Relaxed structures: P6/mmm LaGa2(10-12) on P-3m1 BaMg2P2(10-11)

2 cells of LaGa2(10-12) on 2 of BaMg2P2(10-11), with [1-210] along [1-210]; the film is strained by +1.6% and −2.2% in the plane and +0.3% along its normal. The learned potential PET-MAD placed the film on the substrate, for up to three pairs of terminations. DFT then relaxed up to 6 Å on each side of the interface, with the rest of the substrate held and the rest of the film rigid, and the same atoms of each slab alone.

The interface (14 Ba, 28 Ga, 14 La, 28 Mg and 28 P atoms), relaxed in r2SCAN+rVV10:
112
Lattice="4.35 0 0 0 16.9263 0 0 0 50.4" pbc="T T F"
Mg 0.001 3.185 7.501
Mg 2.176 11.648 7.501
P 2.177 4.409 7.895
P 0.002 12.872 7.895
Ba 0.003 6.896 8.004
Ba 2.178 15.359 8.004
P 0 0.82 8.345
P 2.175 9.283 8.345
Mg 2.177 1.991 9.169
Mg 0.001 10.454 9.169
Mg 2.175 4.851 10.482
Mg 0 13.314 10.482
P 4.349 6.1 11.236
P 2.175 14.563 11.236
Ba 0 0.071 11.488
Ba 2.175 8.535 11.488
P 2.174 2.526 11.701
P 4.349 10.989 11.701
Mg 0 3.758 12.446
Mg 2.175 12.221 12.446
Mg 0 6.539 13.868
Mg 2.175 15.002 13.868
P 2.175 7.778 14.654
P 0 16.241 14.654
Ba 2.175 1.755 14.844
Ba 0 10.219 14.844
P 0 4.196 15.032
P 2.175 12.66 15.032
Mg 2.175 5.435 15.819
Mg 0 13.898 15.819
Mg 2.175 8.216 17.241
Mg 0 16.679 17.241
P 2.175 0.991 18.028
P 0 9.455 18.028
Ba 0 3.432 18.217
Ba 2.175 11.896 18.217
P 2.175 5.873 18.406
P 0 14.336 18.406
Mg 0 7.112 19.192
Mg 2.175 15.575 19.192
Mg 2.175 1.43 20.615
Mg 0 9.893 20.615
P 0 2.668 21.401
P 2.175 11.131 21.401
Ba 2.175 5.109 21.59
Ba 0 13.572 21.59
P 0 7.55 21.779
P 2.175 16.013 21.779
Mg 0 0.326 22.566
Mg 2.175 8.789 22.566
Mg 0 3.107 23.988
Mg 2.175 11.57 23.988
P 0 12.836 24.73
P 2.177 4.363 24.8
Ba 0.003 6.818 24.986
Ba 2.176 15.246 24.995
P 2.176 9.19 25.103
P 0.003 0.768 25.205
Mg 0 10.434 25.809
Mg 2.179 1.994 25.928
Mg 4.348 13.226 27.327
Mg 2.187 4.826 27.352
P 2.175 14.466 28.203
P 4.345 10.836 28.264
P 0.011 6.031 28.412
Ba 2.176 8.603 28.38
Ba 0.009 0.052 28.522
P 2.191 2.502 28.512
Mg 2.166 11.889 29.097
Mg 0.018 3.555 29.266
La 2.205 5.572 30.858
Ga 2.208 2.071 31.24
La 2.217 14.39 31.166
Ga 2.215 10.957 31.69
Ga 0.032 3.452 32.004
Ga 0.042 12.135 32.092
La 0.039 8.96 32.743
La 0.037 0.404 32.942
Ga 0.034 5.676 33.272
Ga 0.041 14.166 33.502
Ga 2.21 6.746 33.899
Ga 2.215 15.253 34.123
La 2.211 3.521 34.641
La 2.214 12.021 34.768
Ga 2.214 0.365 35.429
Ga 2.213 8.751 35.367
Ga 0.039 1.429 35.947
Ga 0.039 9.885 35.858
La 0.038 6.636 36.655
La 0.038 15.099 36.655
Ga 0.037 3.449 37.3
Ga 0.037 11.912 37.3
Ga 2.212 4.472 37.929
Ga 2.212 12.935 37.929
La 2.219 1.255 38.504
La 2.219 9.718 38.504
Ga 2.21 6.605 39.223
Ga 2.21 15.068 39.223
Ga 0.036 7.546 40.059
Ga 0.036 16.009 40.059
La 0.043 4.403 40.342
La 0.043 12.866 40.342
Ga 0.038 1.376 40.978
Ga 0.038 9.839 40.978
Ga 2.213 2.483 41.52
Ga 2.213 10.947 41.52
La 2.214 7.826 42.389
La 2.214 16.289 42.389
Ga 2.214 4.781 42.538
Ga 2.214 13.244 42.538
Ga 0.038 5.94 43.075
Ga 0.038 14.403 43.075

The strained slab of P6/mmm LaGa2(10-12) alone (28 Ga and 14 La atoms), relaxed in r2SCAN+rVV10:
42
Lattice="4.35 0 0 0 16.9263 0 0 0 25.6" pbc="T T F"
La 2.232 5.757 6.749
La 2.232 14.222 6.751
Ga 2.232 2.413 7.388
Ga 2.232 10.876 7.388
Ga 0.057 3.701 7.552
Ga 0.057 12.159 7.564
La 0.057 0.526 8.444
La 0.057 8.985 8.442
Ga 0.057 14.23 9.038
Ga 0.057 5.746 9.065
Ga 2.232 6.854 9.658
Ga 2.232 15.307 9.678
La 2.232 3.676 10.388
La 2.232 12.136 10.387
Ga 2.233 0.478 10.95
Ga 2.233 8.934 10.959
Ga 0.058 1.484 11.59
Ga 0.058 9.953 11.581
La 0.057 6.728 12.291
La 0.057 15.192 12.291
Ga 0.056 3.541 12.935
Ga 0.056 12.004 12.935
Ga 2.231 4.564 13.565
Ga 2.231 13.028 13.565
La 2.238 1.347 14.14
La 2.238 9.811 14.14
Ga 2.228 6.697 14.859
Ga 2.228 15.16 14.859
Ga 0.055 7.638 15.695
Ga 0.055 16.102 15.695
La 0.062 4.495 15.978
La 0.062 12.958 15.978
Ga 0.057 1.468 16.614
Ga 0.057 9.931 16.614
Ga 2.232 2.576 17.156
Ga 2.232 11.039 17.156
La 2.233 7.918 18.024
La 2.233 16.381 18.024
Ga 2.233 4.873 18.174
Ga 2.233 13.336 18.174
Ga 0.057 6.032 18.711
Ga 0.057 14.496 18.711

The interface (14 Ba, 28 Ga, 14 La, 28 Mg and 28 P atoms), relaxed in r2SCAN+rVV10:
112
Lattice="4.35 0 0 0 16.9263 0 0 0 48" pbc="T T F"
Mg 0.001 3.185 6.506
Mg 2.176 11.648 6.506
P 2.177 4.409 6.9
P 0.002 12.872 6.9
Ba 0.003 6.896 7.008
Ba 2.178 15.359 7.008
P 0 0.82 7.349
P 2.175 9.283 7.349
Mg 2.177 1.991 8.173
Mg 0.001 10.454 8.173
Mg 2.175 4.851 9.487
Mg 0 13.314 9.487
P 4.349 6.1 10.241
P 2.175 14.563 10.241
Ba 0 0.071 10.492
Ba 2.175 8.535 10.492
P 2.174 2.526 10.706
P 4.349 10.989 10.706
Mg 0 3.758 11.45
Mg 2.175 12.221 11.45
Mg 0 6.539 12.872
Mg 2.175 15.002 12.872
P 2.175 7.778 13.659
P 0 16.241 13.659
Ba 2.175 1.755 13.848
Ba 0 10.219 13.848
P 0 4.196 14.037
P 2.175 12.66 14.037
Mg 2.175 5.435 14.824
Mg 0 13.898 14.824
Mg 2.175 8.216 16.246
Mg 0 16.679 16.246
P 2.175 0.991 17.032
P 0 9.455 17.032
Ba 0 3.432 17.221
Ba 2.175 11.896 17.221
P 2.175 5.873 17.41
P 0 14.336 17.41
Mg 0 7.112 18.197
Mg 2.175 15.575 18.197
Mg 2.175 1.43 19.619
Mg 0 9.893 19.619
P 0 2.668 20.406
P 2.175 11.131 20.406
Ba 2.175 5.109 20.595
Ba 0 13.572 20.595
P 0 7.55 20.784
P 2.175 16.013 20.784
Mg 0 0.326 21.57
Mg 2.175 8.789 21.57
Mg 0 3.107 22.993
Mg 2.175 11.57 22.993
P 2.175 4.327 23.8
P 0 12.802 23.86
Ba 0 6.752 23.998
Ba 2.175 15.201 24.013
P 0 0.743 24.091
P 2.175 9.221 24.121
Mg 2.175 1.973 24.877
Mg 0 10.437 24.938
Mg 2.174 4.79 26.423
Mg 4.349 13.212 26.518
Ba 4.349 0.029 27.104
P 4.349 5.973 27.219
Ba 2.174 8.548 27.23
P 2.174 14.429 27.403
P 2.174 2.352 27.45
P 4.349 10.887 27.585
Mg 4.349 3.55 28.364
Mg 2.174 12.103 28.684
Ga 2.173 0.775 29.453
Ga 4.348 9.91 29.928
La 4.347 15.169 29.978
La 4.348 6.546 30.206
Ga 2.173 8.482 30.27
Ga 4.348 1.272 30.584
Ga 4.347 3.684 31.131
Ga 4.347 12.127 31.221
Ga 2.172 13.371 31.509
Ga 2.172 4.721 31.969
La 2.173 10.333 32.53
La 2.172 1.745 32.581
Ga 2.172 7.115 32.715
Ga 2.172 15.309 33.066
Ga 4.347 16.542 33.256
Ga 4.348 7.911 33.768
La 4.348 4.862 34.248
La 4.348 13.304 34.206
Ga 4.347 1.618 34.931
Ga 4.347 10.081 34.931
Ga 2.172 2.641 35.561
Ga 2.172 11.105 35.561
La 2.173 7.915 36.202
La 2.173 16.378 36.202
Ga 2.166 4.737 36.854
Ga 2.166 13.2 36.854
Ga 4.341 5.758 37.501
Ga 4.341 14.221 37.501
La 0.003 2.588 37.991
La 0.003 11.051 37.991
Ga 4.343 7.884 38.746
Ga 4.343 16.347 38.746
Ga 2.17 0.485 39.414
Ga 2.17 8.949 39.414
La 2.172 5.765 39.974
La 2.172 14.228 39.974
Ga 2.172 2.617 40.82
Ga 2.172 11.081 40.82
Ga 4.348 3.909 40.983
Ga 4.348 12.372 40.983
La 4.344 0.606 41.579
La 4.344 9.069 41.579

The strained slab of P6/mmm LaGa2(10-12) alone (28 Ga and 14 La atoms), relaxed in r2SCAN+rVV10:
42
Lattice="4.35 0 0 0 16.9263 0 0 0 25.6" pbc="T T F"
Ga 2.17 0.253 6.732
Ga 2.17 8.716 6.732
Ga 4.345 1.422 7.295
Ga 4.345 9.886 7.295
La 4.345 6.808 7.479
La 4.345 15.271 7.479
Ga 4.345 3.692 8.366
Ga 4.345 12.155 8.366
Ga 2.17 4.777 9.001
Ga 2.17 13.24 9.001
La 2.171 1.725 9.56
La 2.171 10.188 9.56
Ga 2.17 7.022 9.979
Ga 2.17 15.485 9.979
Ga 4.346 7.942 10.827
Ga 4.346 16.405 10.827
La 4.346 4.839 11.397
La 4.346 13.302 11.397
Ga 4.346 1.624 12.059
Ga 4.346 10.087 12.059
Ga 2.171 2.647 12.689
Ga 2.171 11.11 12.689
La 2.172 7.92 13.33
La 2.172 16.384 13.33
Ga 2.165 4.743 13.982
Ga 2.165 13.206 13.982
Ga 4.34 5.764 14.63
Ga 4.34 14.227 14.63
La 0.002 2.594 15.119
La 0.002 11.057 15.119
Ga 4.342 7.889 15.875
Ga 4.342 16.353 15.875
Ga 2.168 0.491 16.542
Ga 2.168 8.954 16.542
La 2.171 5.771 17.102
La 2.171 14.234 17.102
Ga 2.171 2.623 17.948
Ga 2.171 11.086 17.948
Ga 4.346 3.915 18.111
Ga 4.346 12.378 18.111
La 4.343 0.611 18.707
La 4.343 9.075 18.707
